Relaxed structures from a DFT study of an adlayer of CN on Ni(111)

They can include metastable forms and reference structures, such as a clean host or a free molecule. Learned potentials proposed many of the starting structures, and made any amorphous part.

A slab (C10N10Ni64, net moment 34.9 μB), relaxed in rev-vdW-DF2 with the first 32 atoms held:
84
Lattice="9.8909 0 0 -4.9455 8.5658 0 0 0 22.5" pbc="T T F"
Ni 0 0 6
Ni 2.473 0 6
Ni 4.946 0 6
Ni 7.418 0 6
Ni -1.236 2.141 6
Ni 1.236 2.141 6
Ni 3.709 2.141 6
Ni 6.182 2.141 6
Ni -2.473 4.283 6
Ni 0 4.283 6
Ni 2.473 4.283 6
Ni 4.946 4.283 6
Ni -3.709 6.424 6
Ni -1.236 6.424 6
Ni 1.236 6.424 6
Ni 3.709 6.424 6
Ni 0 1.428 8.019
Ni 2.473 1.428 8.019
Ni 4.946 1.428 8.019
Ni 7.418 1.428 8.019
Ni -1.236 3.569 8.019
Ni 1.236 3.569 8.019
Ni 3.709 3.569 8.019
Ni 6.182 3.569 8.019
Ni -2.473 5.71 8.019
Ni 0 5.71 8.019
Ni 2.473 5.71 8.019
Ni 4.946 5.71 8.019
Ni -3.709 7.852 8.019
Ni -1.236 7.852 8.019
Ni 1.236 7.852 8.019
Ni 3.709 7.852 8.019
Ni 1.23 0.698 10.048
Ni 3.715 0.708 10.039
Ni 6.193 0.7 10.029
Ni -0.013 2.849 10.047
Ni 2.47 2.848 10.002
Ni 7.441 2.847 10.036
Ni 4.949 2.853 9.996
Ni -1.229 4.993 10.027
Ni 1.239 4.997 10.039
Ni 3.714 4.994 9.996
Ni 6.193 4.997 10.028
Ni -2.469 7.139 10.028
Ni 0.011 7.141 10.039
Ni 2.472 7.148 10.031
Ni 4.955 7.155 10.037
Ni 8.671 0.718 10.106
Ni 1.265 2.147 11.993
Ni 3.722 2.147 12.029
Ni 6.165 2.139 11.959
Ni 2.493 4.274 12.026
Ni 4.963 4.282 12.027
Ni -1.246 6.408 12.032
Ni 3.708 6.393 11.963
Ni 2.494 0.004 12.097
Ni -2.469 4.288 12.073
Ni 0.023 4.282 12.095
Ni -3.695 6.406 12.074
Ni 1.248 6.42 12.139
Ni 0.01 8.563 12.143
Ni 2.468 8.552 12.146
Ni 8.63 2.139 12.314
Ni 4.943 8.529 12.312
C 3.74 3.582 13.392
C 1.35 4.868 13.449
C 6.142 4.958 13.434
C -0.006 7.126 13.443
C 3.67 0.869 13.456
C 7.047 1.361 13.487
C 0.168 1.513 13.498
C -1.252 3.869 13.514
C 3.467 7.548 13.488
C -3.438 7.663 13.516
N 0.807 1.882 14.435
N -0.525 6.819 14.474
N 3.818 0.918 14.636
N 6.76 1.507 14.63
N 3.729 3.572 14.583
N 6.078 4.921 14.622
N 1.477 4.977 14.629
N 3.464 7.223 14.63
N -1.254 3.888 14.701
N -3.429 7.66 14.703

A slab (C10N10Ni64, net moment 35 μB), relaxed in rev-vdW-DF2 with the first 32 atoms held:
84
Lattice="9.8909 0 0 -4.9455 8.5658 0 0 0 22.5" pbc="T T F"
Ni 0 0 6
Ni 2.473 0 6
Ni 4.946 0 6
Ni 7.418 0 6
Ni -1.236 2.141 6
Ni 1.236 2.141 6
Ni 3.709 2.141 6
Ni 6.182 2.141 6
Ni -2.473 4.283 6
Ni 0 4.283 6
Ni 2.473 4.283 6
Ni 4.946 4.283 6
Ni -3.709 6.424 6
Ni -1.236 6.424 6
Ni 1.236 6.424 6
Ni 3.709 6.424 6
Ni 0 1.428 8.019
Ni 2.473 1.428 8.019
Ni 4.946 1.428 8.019
Ni 7.418 1.428 8.019
Ni -1.236 3.569 8.019
Ni 1.236 3.569 8.019
Ni 3.709 3.569 8.019
Ni 6.182 3.569 8.019
Ni -2.473 5.71 8.019
Ni 0 5.71 8.019
Ni 2.473 5.71 8.019
Ni 4.946 5.71 8.019
Ni -3.709 7.852 8.019
Ni -1.236 7.852 8.019
Ni 1.236 7.852 8.019
Ni 3.709 7.852 8.019
Ni 1.226 0.726 10.041
Ni 3.721 0.708 10.046
Ni 7.443 2.844 10.005
Ni 2.45 2.856 10.031
Ni 4.952 2.857 9.988
Ni -1.209 4.989 10.009
Ni 3.703 4.992 10.007
Ni 6.196 4.991 9.996
Ni -2.46 7.125 9.99
Ni 4.949 7.149 10.012
Ni 6.175 0.7 10.056
Ni 8.645 0.704 10.073
Ni 0.02 2.84 10.073
Ni 1.241 5.015 10.076
Ni 2.459 7.143 10.053
Ni 0.021 7.152 10.089
Ni 3.775 2.241 11.96
Ni 6.203 2.153 11.971
Ni -2.468 4.293 12.012
Ni 4.982 4.319 12.014
Ni -1.212 6.403 12.007
Ni 3.706 6.423 11.976
Ni 6.181 6.382 12.014
Ni -2.499 8.454 11.963
Ni 8.642 2.145 12.11
Ni 0.015 4.281 12.097
Ni 2.502 4.303 12.091
Ni 4.93 8.516 12.124
Ni 2.438 8.555 12.197
Ni 1.237 2.115 12.286
Ni 1.237 6.41 12.369
Ni 4.935 0.02 12.474
C 3.507 0.841 13.274
C -1.335 3.675 13.427
C 3.853 3.764 13.443
C 6.197 4.988 13.405
C -3.718 7.644 13.438
C 6.39 1.013 13.547
C -0.289 1.258 13.522
C 2.753 7.138 13.519
N 2.545 1.5 13.637
C 1.268 4.501 13.552
C -0.202 6.966 13.623
N 3.934 3.576 14.614
N -1.407 3.718 14.616
N 6.191 4.995 14.596
N 3.178 6.931 14.61
N -3.512 7.701 14.607
N -0.37 1.222 14.707
N 6.333 1.41 14.665
N 1.279 4.414 14.736
N -0.599 6.814 14.732

A slab (C10N10Ni64, net moment 34.5 μB), relaxed in rev-vdW-DF2 with the first 32 atoms held:
84
Lattice="9.8909 0 0 -4.9455 8.5658 0 0 0 22.5" pbc="T T F"
Ni 0 0 6
Ni 2.473 0 6
Ni 4.946 0 6
Ni 7.418 0 6
Ni -1.236 2.141 6
Ni 1.236 2.141 6
Ni 3.709 2.141 6
Ni 6.182 2.141 6
Ni -2.473 4.283 6
Ni 0 4.283 6
Ni 2.473 4.283 6
Ni 4.946 4.283 6
Ni -3.709 6.424 6
Ni -1.236 6.424 6
Ni 1.236 6.424 6
Ni 3.709 6.424 6
Ni 0 1.428 8.019
Ni 2.473 1.428 8.019
Ni 4.946 1.428 8.019
Ni 7.418 1.428 8.019
Ni -1.236 3.569 8.019
Ni 1.236 3.569 8.019
Ni 3.709 3.569 8.019
Ni 6.182 3.569 8.019
Ni -2.473 5.71 8.019
Ni 0 5.71 8.019
Ni 2.473 5.71 8.019
Ni 4.946 5.71 8.019
Ni -3.709 7.852 8.019
Ni -1.236 7.852 8.019
Ni 1.236 7.852 8.019
Ni 3.709 7.852 8.019
Ni 1.235 0.734 10.017
Ni 3.728 0.726 10.043
Ni 8.644 0.71 10.008
Ni 0.01 2.849 10.034
Ni 7.423 2.819 10.014
Ni -1.215 5.005 9.999
Ni 1.268 4.991 10.047
Ni 6.188 4.984 10.003
Ni -2.452 7.143 9.985
Ni 2.463 7.124 10.019
Ni 4.925 7.152 9.991
Ni 6.159 0.709 10.064
Ni 2.485 2.862 10.09
Ni 4.96 2.856 10.069
Ni 3.717 4.976 10.069
Ni -0.005 7.14 10.094
Ni -2.381 4.149 11.933
Ni -3.773 6.541 11.905
Ni 2.449 0.004 11.955
Ni 9.865 0.018 12.041
Ni 0.024 4.292 11.998
Ni 2.467 8.531 12.011
Ni 3.752 2.114 12.145
Ni 8.678 2.09 12.098
Ni -1.257 6.401 12.099
Ni 1.236 6.418 12.122
Ni 3.71 6.457 12.061
Ni 1.252 2.146 12.166
Ni 6.222 2.068 12.211
Ni 5.02 4.266 12.156
Ni 2.544 4.273 12.272
Ni -0.03 8.536 12.341
C 6.318 5.065 13.175
N -2.578 5.751 13.393
C 4.961 7.271 13.439
C 6.315 0.608 13.546
C 3.401 0.765 13.472
C -0.094 1.276 13.483
C 7.692 2.949 13.504
C 1.159 3.62 13.47
C 2.543 5.958 13.507
C 4.085 3.38 13.595
C -0.021 6.774 13.557
N 2.844 0.42 14.467
N 0.695 3.864 14.54
N 6.766 0.371 14.619
N 5.102 7.091 14.605
N 0.034 1.267 14.667
N 7.503 3.153 14.658
N 2.623 5.978 14.692
N -0.193 6.712 14.728
N 4.167 3.345 14.778

A slab (C12N12Ni64, net moment 30.9 μB), relaxed in rev-vdW-DF2 with the first 32 atoms held:
88
Lattice="9.8909 0 0 -4.9455 8.5658 0 0 0 22.5" pbc="T T F"
Ni 0 0 6
Ni 2.473 0 6
Ni 4.946 0 6
Ni 7.418 0 6
Ni -1.236 2.141 6
Ni 1.236 2.141 6
Ni 3.709 2.141 6
Ni 6.182 2.141 6
Ni -2.473 4.283 6
Ni 0 4.283 6
Ni 2.473 4.283 6
Ni 4.946 4.283 6
Ni -3.709 6.424 6
Ni -1.236 6.424 6
Ni 1.236 6.424 6
Ni 3.709 6.424 6
Ni 0 1.428 8.019
Ni 2.473 1.428 8.019
Ni 4.946 1.428 8.019
Ni 7.418 1.428 8.019
Ni -1.236 3.569 8.019
Ni 1.236 3.569 8.019
Ni 3.709 3.569 8.019
Ni 6.182 3.569 8.019
Ni -2.473 5.71 8.019
Ni 0 5.71 8.019
Ni 2.473 5.71 8.019
Ni 4.946 5.71 8.019
Ni -3.709 7.852 8.019
Ni -1.236 7.852 8.019
Ni 1.236 7.852 8.019
Ni 3.709 7.852 8.019
Ni -1.19 4.992 9.949
Ni 7.434 2.802 9.969
Ni 4.958 2.863 9.988
Ni 6.163 5.017 9.98
Ni 2.486 7.148 10.042
Ni -2.502 7.155 10
Ni 0.018 7.164 9.98
Ni 1.221 0.731 10.092
Ni 3.705 0.718 10.058
Ni 6.189 0.681 10.084
Ni 8.647 0.699 10.095
Ni 0.019 2.837 10.097
Ni 2.446 2.865 10.078
Ni 1.247 4.988 10.071
Ni 3.693 4.991 10.067
Ni 4.951 7.147 10.065
Ni -2.423 4.235 11.818
Ni -1.216 6.394 11.89
Ni 6.218 2.119 11.972
Ni 3.788 2.256 11.978
Ni 4.996 4.272 12.079
Ni 1.242 6.47 12.054
Ni 3.724 6.457 12.092
Ni -2.545 8.438 12.076
Ni 8.647 2.134 12.183
Ni 0.011 4.25 12.191
Ni 4.881 8.539 12.157
Ni 4.969 0.027 12.257
Ni 6.202 6.311 12.262
Ni 7.375 0.055 12.42
Ni 1.294 2.079 12.444
Ni 2.494 4.346 12.365
C 3.687 0.907 13.278
C -1.409 3.7 13.274
C 6.339 4.623 13.271
C -2.334 6.925 13.327
C -0.046 6.899 13.273
C 2.448 5.944 13.377
C -0.343 1.222 13.625
C 4.004 3.612 13.557
C 4.91 7.095 13.554
N 2.551 1.067 13.723
C 1.147 3.673 13.682
C 2.075 8.538 14.336
N -1.84 3.931 14.487
N 6.784 4.4 14.471
N -1.859 6.914 14.526
N -0.484 6.898 14.496
N 2.417 6.27 14.614
N 3.982 3.534 14.741
N 5.052 6.995 14.729
N -0.384 1.273 14.81
N 1.065 3.762 14.863
C 6.573 1.117 15.026
N 2.234 7.459 15.043
N 6.167 2.027 15.634

A slab (C12N12Ni64, net moment 30 μB), relaxed in rev-vdW-DF2 with the first 32 atoms held:
88
Lattice="9.8909 0 0 -4.9455 8.5658 0 0 0 22.5" pbc="T T F"
Ni 0 0 6
Ni 2.473 0 6
Ni 4.946 0 6
Ni 7.418 0 6
Ni -1.236 2.141 6
Ni 1.236 2.141 6
Ni 3.709 2.141 6
Ni 6.182 2.141 6
Ni -2.473 4.283 6
Ni 0 4.283 6
Ni 2.473 4.283 6
Ni 4.946 4.283 6
Ni -3.709 6.424 6
Ni -1.236 6.424 6
Ni 1.236 6.424 6
Ni 3.709 6.424 6
Ni 0 1.428 8.019
Ni 2.473 1.428 8.019
Ni 4.946 1.428 8.019
Ni 7.418 1.428 8.019
Ni -1.236 3.569 8.019
Ni 1.236 3.569 8.019
Ni 3.709 3.569 8.019
Ni 6.182 3.569 8.019
Ni -2.473 5.71 8.019
Ni 0 5.71 8.019
Ni 2.473 5.71 8.019
Ni 4.946 5.71 8.019
Ni -3.709 7.852 8.019
Ni -1.236 7.852 8.019
Ni 1.236 7.852 8.019
Ni 3.709 7.852 8.019
Ni 6.168 0.706 10.023
Ni 8.671 0.709 10.044
Ni 7.441 2.815 9.966
Ni 4.949 2.867 9.986
Ni -1.183 4.998 9.958
Ni 6.159 5.006 9.994
Ni -2.492 7.13 10
Ni 2.486 7.135 10.042
Ni 0.031 7.165 10.01
Ni 1.226 0.724 10.086
Ni 3.7 0.714 10.053
Ni 0.026 2.845 10.092
Ni 2.446 2.872 10.072
Ni 1.249 4.995 10.095
Ni 3.685 4.995 10.084
Ni 4.951 7.131 10.095
Ni -2.407 4.241 11.829
Ni -1.184 6.39 11.929
Ni 3.75 2.227 11.968
Ni 6.196 2.183 12.016
Ni -2.562 8.37 12.034
Ni 7.389 0.048 12.052
Ni 4.943 4.265 12.093
Ni 1.271 6.454 12.142
Ni -1.217 2.131 12.156
Ni 0.033 4.235 12.219
Ni 3.688 6.447 12.174
Ni 4.883 8.505 12.16
Ni 6.198 6.258 12.315
Ni 4.962 0.075 12.386
Ni 1.286 2.03 12.423
Ni 2.49 4.328 12.44
C 3.481 0.891 13.244
C 6.385 0.972 13.348
C -1.387 3.693 13.282
C 6.31 4.481 13.277
C -0.026 6.859 13.343
C -2.319 6.806 13.384
C 2.465 5.9 13.536
C -0.482 1.136 13.624
C 3.985 3.512 13.579
C 4.913 7.05 13.594
C 1.137 3.587 13.706
N 2.365 0.947 13.764
N -1.852 3.843 14.494
N 6.736 4.21 14.477
N -1.853 6.831 14.571
N -0.456 6.884 14.555
N 6.453 0.865 14.666
N 4.088 3.297 14.742
N -0.601 1.161 14.801
N 2.417 6.026 14.806
N 5.092 7 14.767
N 1.047 3.567 14.89
C 1.963 8.322 15.07
N 2.401 7.248 15.335

A slab (C12N12Ni64, net moment 32.2 μB), relaxed in rev-vdW-DF2 with the first 32 atoms held:
88
Lattice="9.8909 0 0 -4.9455 8.5658 0 0 0 22.5" pbc="T T F"
Ni 0 0 6
Ni 2.473 0 6
Ni 4.946 0 6
Ni 7.418 0 6
Ni -1.236 2.141 6
Ni 1.236 2.141 6
Ni 3.709 2.141 6
Ni 6.182 2.141 6
Ni -2.473 4.283 6
Ni 0 4.283 6
Ni 2.473 4.283 6
Ni 4.946 4.283 6
Ni -3.709 6.424 6
Ni -1.236 6.424 6
Ni 1.236 6.424 6
Ni 3.709 6.424 6
Ni 0 1.428 8.019
Ni 2.473 1.428 8.019
Ni 4.946 1.428 8.019
Ni 7.418 1.428 8.019
Ni -1.236 3.569 8.019
Ni 1.236 3.569 8.019
Ni 3.709 3.569 8.019
Ni 6.182 3.569 8.019
Ni -2.473 5.71 8.019
Ni 0 5.71 8.019
Ni 2.473 5.71 8.019
Ni 4.946 5.71 8.019
Ni -3.709 7.852 8.019
Ni -1.236 7.852 8.019
Ni 1.236 7.852 8.019
Ni 3.709 7.852 8.019
Ni 3.706 0.727 10.041
Ni 4.967 2.836 10.028
Ni 3.716 4.939 9.967
Ni -1.216 5.007 10.049
Ni 1.241 4.98 10.039
Ni 6.197 5.003 10.038
Ni -0.018 7.151 10.025
Ni 2.442 7.156 9.978
Ni 4.981 7.159 9.954
Ni 1.238 0.726 10.055
Ni 6.193 0.709 10.081
Ni 8.639 0.706 10.073
Ni 7.435 2.839 10.052
Ni -0.004 2.85 10.067
Ni 2.462 2.855 10.066
Ni -2.468 7.148 10.064
Ni 3.752 6.38 11.791
Ni 5.022 4.24 12.039
Ni -2.441 4.263 12.044
Ni 1.169 6.427 12.04
Ni 4.932 8.482 12.048
Ni 2.503 0.049 12.133
Ni 4.957 0.012 12.07
Ni 6.226 2.088 12.108
Ni 3.726 2.177 12.079
Ni 1.235 2.125 12.16
Ni 8.663 2.053 12.169
Ni -0.004 4.27 12.151
Ni 2.514 4.343 12.248
Ni 6.189 6.409 12.204
Ni -1.26 6.46 12.159
Ni 2.427 8.482 12.296
C 2.562 6.022 13.109
C 4.751 6.942 13.271
C 3.725 0.873 13.468
C 0.067 1.144 13.503
C -1.31 3.646 13.462
C 1.266 3.57 13.528
C 3.905 3.56 13.482
C 6.253 4.793 13.463
C -2.523 7.21 13.535
C 0.021 6.403 13.59
N 6.299 2.136 14.025
C 2.36 7.97 14.2
N 2.87 6.642 14.323
N 4.297 6.784 14.457
N 3.989 0.733 14.619
N 0.121 1.05 14.684
N -1.3 3.602 14.653
N 1.306 3.652 14.716
N 3.91 3.727 14.662
N 6.247 4.777 14.654
N -2.734 7.372 14.696
C 6.642 1.298 14.762
N 0.113 6.376 14.77
N 7.048 0.142 15.22
